Relaxed point defects in ScCu4As2 (P42/mnm)

Each is one defect in a periodic cell, named by the atoms that it adds and removes. Nearby atoms may have rearranged, and its site needn't be the most stable one. Unless it was free, the lattice is the bulk crystal's, which may come from another functional.

One interstitial He atom (As8Cu16HeSc4), relaxed in r2SCAN with the lattice free:
29
Lattice="-0.0001 -0.0001 7.6091 7.3912 0.138 19.0226 0.138 7.3912 19.0226" pbc="T T T"
Sc 0.019 0.019 3.837
He 0.82 0.82 7.637
Cu 2.661 0.781 9.498
Cu 0.781 2.661 9.498
As 2.197 2.197 11.447
Cu 2.661 0.78 13.395
Cu 0.78 2.661 13.395
Cu 4.488 1.192 15.25
Cu 1.192 4.488 15.25
As 2.499 2.499 15.251
Cu 4.404 1.262 19.055
Cu 1.262 4.404 19.055
As 5.972 1.597 20.933
Sc 3.786 3.786 20.901
As 1.597 5.972 20.933
As 5.971 1.597 24.786
Sc 3.787 3.787 24.818
As 1.597 5.971 24.786
Cu 6.329 3.142 26.664
Cu 3.142 6.329 26.664
Cu 6.422 3.116 30.468
As 5.182 5.182 30.468
Cu 3.116 6.422 30.468
Cu 6.813 4.933 32.38
Cu 4.933 6.813 32.38
As 5.304 5.304 34.273
Cu 6.813 4.933 36.166
Cu 4.933 6.813 36.166
Sc 7.058 7.058 38.079
